Relaxed surfaces of Ca2Bi2O5 (P-1)

Miller indices refer to the conventional cell with roughly a = 10.2 Å, b = 10.3 Å, c = 10.7 Å, alpha = 107.3°, beta = 117.0°, gamma = 93.7°. A slab's termination, or an adsorbate's site, needn't be the most stable one. Unless it was free, the lattice is the bulk crystal's, which may come from another functional.

A (01-1) slab (24 Bi, 24 Ca and 60 O atoms), relaxed in r2SCAN with the first 64 atoms held:
108
Lattice="10.1092 0 0 -4.7693 11.0155 0 0 0 32.7746" pbc="T T F"
Ca 4.824 1.679 11.792
O -0.312 1.411 12.027
Ca 0.516 9.337 11.97
O 2.764 2.7 12.142
O -0.987 4.601 12.113
Ca 3.609 10.349 12.423
O -0.635 7.453 12.585
O -1.457 10.478 12.628
Ca 3.716 6.664 12.717
Ca -2.793 8.364 12.673
O 1.787 5.417 13.126
Ca 6.643 4.635 13.235
O 7.476 2.47 13.554
Bi -0.193 5.759 13.675
O 1.55 10.332 13.811
Bi -0.285 2.061 13.968
O 4.544 4.897 13.996
O 4.605 1.814 14.148
Bi 3.06 3.418 14.113
O 8.833 0.341 14.596
O 1.531 0.945 14.635
O 4.003 8.084 14.596
Bi -1.482 10.857 14.65
Bi 6.674 1.046 14.897
O 7.171 6.147 14.891
O -2.839 9.071 14.886
Bi 2.191 8.345 15.559
Ca 5.199 9.762 15.825
Ca 4.9 6.088 15.987
Bi -2.201 7.504 16.252
Bi 8.194 3.787 16.914
O 2.828 6.779 16.926
O 2.928 9.702 16.921
O 3.228 3.889 17.177
O 6.035 4.493 17.215
Bi 1.471 4.993 17.162
O 6.096 7.765 17.215
Bi 1.699 1.416 17.698
O 0.154 3.02 17.663
Bi 5.044 2.773 17.844
O -4.555 10.952 17.816
O -1.56 5.517 18
Bi 0.182 10.091 18.137
O 7.392 2.363 18.258
Ca 8.225 0.198 18.576
O -1.798 10.432 18.686
Ca 2.783 7.486 19.138
Ca -3.726 9.185 19.094
O 1.446 5.372 19.183
O 0.624 8.397 19.226
Ca 6.49 5.501 19.388
O 5.746 0.233 19.698
O 1.995 2.134 19.67
O 5.071 3.423 19.784
Ca -0.527 6.513 19.841
Ca -0.065 3.155 20.02
O 4.447 6.244 20.076
O -2.587 7.534 20.191
O 3.772 9.435 20.163
Ca 3.028 4.167 20.473
O 8.893 1.271 20.635
Ca 6.735 2.182 20.723
O 8.071 4.296 20.678
Ca 3.135 0.482 20.767
Bi -0.175 4.443 8.336
Bi -1.401 10.004 8.792
O -3.461 10.683 9.138
Bi 1.955 10.957 9.141
O -2.004 4.656 9.245
O 3.616 9.696 9.254
O 0.813 9.208 9.521
O 0.659 6.008 9.614
Bi 2.387 7.527 9.616
O 0.357 3.049 9.687
Bi 5.686 8.941 9.715
O 3.983 0.49 10.026
Bi 5.59 5.18 10.022
O -2.073 8.538 10.143
O 3.563 5.658 10.606
Ca -1.396 6.407 10.622
Ca 8.313 2.781 10.976
O 6.884 0.548 11.08
Ca 1.656 4.349 11.076
Ca 1.704 0.706 11.241
O 5.99 3.548 11.192
O 6.393 6.388 11.572
O 2.496 8.222 11.571
O 5.631 9.546 11.675
O -3.558 10.187 21.187
Ca 1.311 9.452 21.284
O 0.811 4.391 21.738
O 2.177 7.334 21.667
Bi 4.572 10.597 21.725
Bi 4.485 6.822 22.052
Bi -2.332 8.276 22.14
O -0.823 9.705 22.076
O -0.766 6.737 22.197
O 4.004 1.861 22.323
O 6.206 5.482 22.649
Bi -1.928 4.722 22.677
O 3.434 5.129 22.715
O 7.092 2.734 22.948
Bi 1.301 5.929 22.965
O 1.846 10.832 23.087
Ca 4.907 3.488 23.425
Ca 4.435 0.262 23.655
Bi 7.315 1.265 24.396
O 5.439 1.742 25.035

A (100) slab (24 Bi, 24 Ca and 60 O atoms), relaxed in r2SCAN with the first 54 atoms held:
108
Lattice="10.1657 0 0 -3.1621 10.0402 0 0 0 32.2239" pbc="T T F"
O 7.944 2.157 11.935
Ca -0.339 8.332 11.925
Ca 2.532 6.331 12.344
Bi 5.94 0.028 12.358
O 2.417 3.936 12.356
O 7.15 5.943 12.624
O 1.833 0.239 12.774
O 4.832 1.746 12.917
Ca 5.492 4.066 13.085
O 1.7 8.408 13.055
O -0.289 3.766 13.434
Bi 6.011 7.466 13.38
O 4.41 6.168 13.681
Bi 8.527 2.027 13.922
Bi 1.709 3.752 14.291
Ca -1.613 5.441 14.348
O 6.855 0.328 14.366
O 7.155 3.386 14.63
O 1.499 5.78 14.577
O -1.183 7.805 14.577
Bi -1.669 9.838 14.781
Ca 5.058 1.613 15.228
O 4.265 3.808 15.229
Ca 1.138 7.971 15.187
O 6.453 6.357 15.485
O 3.36 0.118 15.595
Bi 4.477 5.747 15.932
Bi 4.634 9.453 16.292
O -1.252 5.041 16.629
O 2.658 8.842 16.739
O 8.008 1.352 16.995
Ca 7.215 3.547 16.996
Ca -2.192 7.229 17.037
Bi 0.615 5.362 17.443
O 5.119 1.774 17.594
O 0.128 7.395 17.647
O -2.553 9.42 17.647
Bi 0.399 1.408 17.933
O 5.419 4.832 17.858
Ca 0.559 9.759 17.876
Bi 3.747 3.133 18.302
O 4.701 9.032 18.543
O 2.396 1.394 18.79
Bi 3.101 7.734 18.843
Ca 6.782 1.094 19.139
O 7.411 6.792 19.169
O 7.441 3.414 19.307
O 0.275 4.921 19.45
O 1.961 9.257 19.6
O -0.309 1.224 19.868
Bi 6.334 5.131 19.866
Ca 6.579 8.868 19.88
O 4.329 3.003 20.289
Ca -0.715 6.868 20.299
Bi 8.523 4.406 7.726
O 2.111 0.101 7.95
O 6.506 3.822 8.073
O -1.578 6.355 8.323
Ca -2.531 8.443 8.419
Ca 1.407 2.219 8.47
Bi 4.064 0.425 8.555
O 0.825 4.399 8.664
O 5.733 6.808 8.893
Ca 4.534 4.674 9.008
O 3.589 2.411 9.084
Bi 1.012 6.422 9.109
O 5.926 9.8 9.243
Bi 4.342 8.16 9.53
O 8.514 3.88 9.793
O 2.995 6.19 9.862
Bi 6.849 2.597 10.018
Ca 7.345 6.022 10.399
O 0.889 1.768 10.518
O 0.822 9.867 10.54
O -2.225 8.349 10.645
O 5.747 4.141 10.817
O 0.329 6.225 11.067
Bi 9.988 0.069 11.179
Ca 0.171 3.862 11.179
Ca 3.025 1.808 11.507
O 4.72 7.958 11.572
Ca -0.917 3.351 20.717
O 4.391 7.242 20.651
Ca 1.937 1.297 21.045
Bi 2.285 5.091 21.045
O -1.384 8.975 21.157
O 6.526 1.019 21.407
O 1.17 6.851 21.578
O 1.219 3.392 21.706
O 8.289 5.333 21.684
Ca 1.767 9.178 21.825
Bi 5.425 2.563 22.206
O 3.76 1.279 22.431
O 6.116 9.01 22.362
Bi 4.769 7.04 22.694
O 3.186 5.4 22.981
O 8.685 2.749 23.14
Bi -2.066 8.778 23.115
Ca 7.739 0.486 23.216
O 3.378 8.392 23.33
O 1.283 0.761 23.56
Bi 8.21 4.735 23.669
Ca 0.701 2.941 23.754
Ca 1.476 6.757 23.804
O 0.524 8.845 23.901
O 5.768 1.338 24.151
O -0.003 5.059 24.274
Bi 3.75 0.754 24.498

A (11-1) slab (24 Bi, 24 Ca and 60 O atoms), relaxed in r2SCAN:
108
Lattice="10.8067 0 0 -2.2834 12.0267 0 0 0 30.3883" pbc="T T F"
O 7.342 6.269 7.841
Bi 7.508 4.217 8.115
O 7.095 0.681 8.162
Bi 9.194 6.904 8.985
Bi 8.846 0.989 9.095
O 5.798 4.04 9.189
Ca 5.664 7.022 9.337
Bi 1.757 1.018 9.456
Ca 5.653 1.561 9.514
O 5.129 9.209 9.483
O 8.725 4.956 9.742
O 7.906 8.075 9.988
O 3.5 1.834 10.188
O 0.689 2.518 10.301
O 7.825 2.275 10.494
Bi 3.424 9.553 10.544
O 3.542 6.92 10.657
O 6.833 11.792 10.787
O 3.406 11.716 10.957
O -0.527 7.197 11.123
Bi -0.51 9.58 11.058
Ca 6.687 9.592 11.074
O -0.576 11.897 11.189
Ca 2.517 3.624 11.301
Ca 9.773 3.597 11.311
Ca 6.459 4.132 11.391
O 6.245 6.462 11.479
Ca 3.848 0.352 12.201
Ca 7.388 0.57 12.156
O 0.727 4.643 12.322
O 4.673 9.232 12.303
O 4.337 4.497 12.367
Ca 8.274 6.968 12.43
O 8.718 9.681 12.36
Bi 4.462 6.731 12.462
O 0.956 9.869 12.529
Ca 10.639 0.09 12.56
Bi 0.875 6.679 12.715
O 8.204 4.646 12.803
O 5.792 2.111 12.872
O 9.755 2.179 13.261
O 2.786 2.247 13.392
O 6.308 11.323 13.701
O -0.725 7.226 13.99
Bi 4.501 3.186 14.091
O 6.99 8.094 14.081
Bi 8.347 3.288 14.345
Ca 0.905 3.421 14.343
O 2.143 11.661 14.327
Bi 5.551 9.521 14.468
Bi 1.828 9.61 14.549
Ca 9.021 9.312 14.66
O -1.748 11.804 14.719
O 1.683 5.546 14.894
O 9.814 4.183 15.495
Ca 2.476 0.416 15.728
O 0.155 9.951 15.669
Bi 9.669 0.118 15.839
Bi 5.947 0.208 15.92
Ca -0.214 6.308 16.045
Bi 3.15 6.44 16.044
O 7.071 10.094 16.061
O 4.507 1.635 16.308
Bi 6.996 6.543 16.297
O 1.415 2.503 16.398
O 2.905 10.433 16.687
O 8.711 7.481 16.996
O 1.742 7.549 17.128
O 5.705 7.617 17.516
O 3.293 5.083 17.585
Bi -0.185 3.05 17.673
Ca 0.858 9.638 17.828
Bi 7.035 2.997 17.926
O 8.258 11.886 17.86
O 2.779 0.048 18.028
Ca 3.223 2.76 17.958
O 7.16 5.231 18.021
O 6.824 0.497 18.086
O -0.037 5.086 18.066
Ca 4.109 9.158 18.232
Ca 7.649 9.376 18.187
O 5.252 3.267 18.909
Ca 5.038 5.597 18.998
Ca 1.724 6.132 19.078
Ca 8.98 6.105 19.087
O -1.017 9.859 19.199
Bi 1.201 0.148 19.33
Ca 4.81 0.137 19.315
O 1.218 2.531 19.266
O 5.807 10.039 19.431
O 2.38 9.964 19.601
O 7.955 2.809 19.731
Bi 8.073 0.176 19.844
O 3.672 7.454 19.894
O 0.001 7.211 20.087
O 7.997 7.894 20.201
O 3.591 1.654 20.4
O 2.772 4.773 20.646
O 6.368 0.52 20.906
Ca 5.844 8.168 20.874
Bi -1.067 8.71 20.932
Ca 5.833 2.706 21.052
O 5.699 5.689 21.199
Bi 2.651 8.74 21.293
Bi 2.303 2.824 21.403
O 4.402 9.047 22.226
Bi 3.989 5.512 22.273
O 4.155 3.46 22.548

A (001) slab (24 Bi, 24 Ca and 60 O atoms), relaxed in r2SCAN with the first 70 atoms held:
108
Lattice="10.1092 0 0 -0.5811 10.1491 0 0 0 34.194" pbc="T T F"
Bi 0.193 2.085 11.893
Ca 6.393 3.396 12.028
O 2.136 6.531 11.991
Bi 4.484 7.109 12.064
O 9.374 7.403 12.15
Bi 1.334 8.464 12.302
O 6.3 8.318 12.543
O 0.635 3.981 12.573
O 7.533 5.271 12.669
O 2.939 1.357 12.941
O 3.493 8.655 13.045
Ca 2.793 4.466 13.349
Bi 8.057 9.002 13.409
Ca 5.209 0.452 13.562
Ca 9.593 5.616 13.692
O 4.457 5.966 13.762
O 6.106 2.771 14.299
O 0.979 8.656 14.336
O 7.281 0.128 14.682
Bi 2.201 1.104 14.847
Ca 6.5 5.873 14.771
O 8.082 7.629 14.941
O 1.457 5.789 14.998
Bi 7.919 2.166 15.092
Ca 3.039 7.545 15.168
O 2.839 3.142 15.257
O 4.013 0.499 15.64
O 8.56 4.762 15.603
O 5.081 7.453 16.177
Ca -0.055 7.803 16.246
Ca 4.911 2.818 16.377
Bi 1.482 4.417 16.53
Ca 6.745 8.953 16.59
O 6.045 4.763 16.894
O 7.181 1.913 16.998
O 2.006 8.147 17.27
O 3.239 5.101 17.396
O 8.904 9.438 17.366
Bi 8.204 4.954 17.636
O 0.164 6.016 17.789
Bi 5.054 6.31 17.875
O 7.403 6.887 17.948
Ca 3.145 10.023 17.911
Bi 9.927 1.185 18.046
O 4.555 1.964 18.534
O 1.798 0.957 18.651
O 5.757 9.327 18.76
Bi 1.709 7.021 19.04
Ca 6.654 1.52 19.205
Ca 8.235 8.458 19.471
Bi 3.07 2.958 19.636
O 9.132 0.651 19.916
O 2.982 9.022 20.024
O 0.225 8.015 20.141
Bi 4.962 8.794 20.629
O 7.486 3.091 20.728
Bi 9.835 3.669 20.8
Ca 1.053 10.105 20.764
O 4.615 3.963 20.886
Bi 6.685 5.024 21.039
O 5.985 0.541 21.309
O 1.541 4.878 21.279
O 2.774 1.832 21.406
O 7.708 8.066 21.678
O 8.844 5.215 21.782
Ca 8.144 1.026 22.085
Bi 3.298 5.562 22.145
Ca -0.131 7.161 22.298
Ca 4.834 2.176 22.429
O 9.808 2.526 22.498
Ca 5.164 1.377 7.608
O 7.113 1.543 8.5
O 4.075 2.959 8.5
O 4.699 0.036 9.192
Ca 8.408 3.231 9.311
Bi 4.557 4.759 9.315
O 6.5 4.428 9.898
O 9.346 5.227 9.905
Bi 6.581 0.235 10.118
O 1.081 2.564 10.099
Ca 3.433 1.782 10.574
Ca 1.286 4.853 10.597
Bi 7.906 6.359 10.887
O 3.734 4.116 11.128
O 8.314 2.32 11.3
O 5.537 1.385 11.48
O 0.783 9.369 22.954
O 6.448 5.445 23.082
Ca 1.724 2.417 23.48
O 6.818 2.311 23.565
O 3.296 4.099 23.565
O 2.051 6.78 23.616
Bi 6.929 7.632 23.555
Bi 2.658 8.89 23.758
Ca 8.403 4.076 23.907
O 7.659 10.017 24.238
O 3.582 1.162 24.315
O 8.782 7.22 24.297
Ca -0.378 9.263 24.926
O 0.368 4.137 24.968
Ca 2.321 5.137 25.248
Bi 6.984 1.195 25.259
O 1.878 8.995 25.655
O 0.901 1.177 25.777
O 8.319 2.624 25.889
Bi 3.004 1.097 26.306
O 2.504 3.214 26.5
Bi 0.23 2.995 26.676
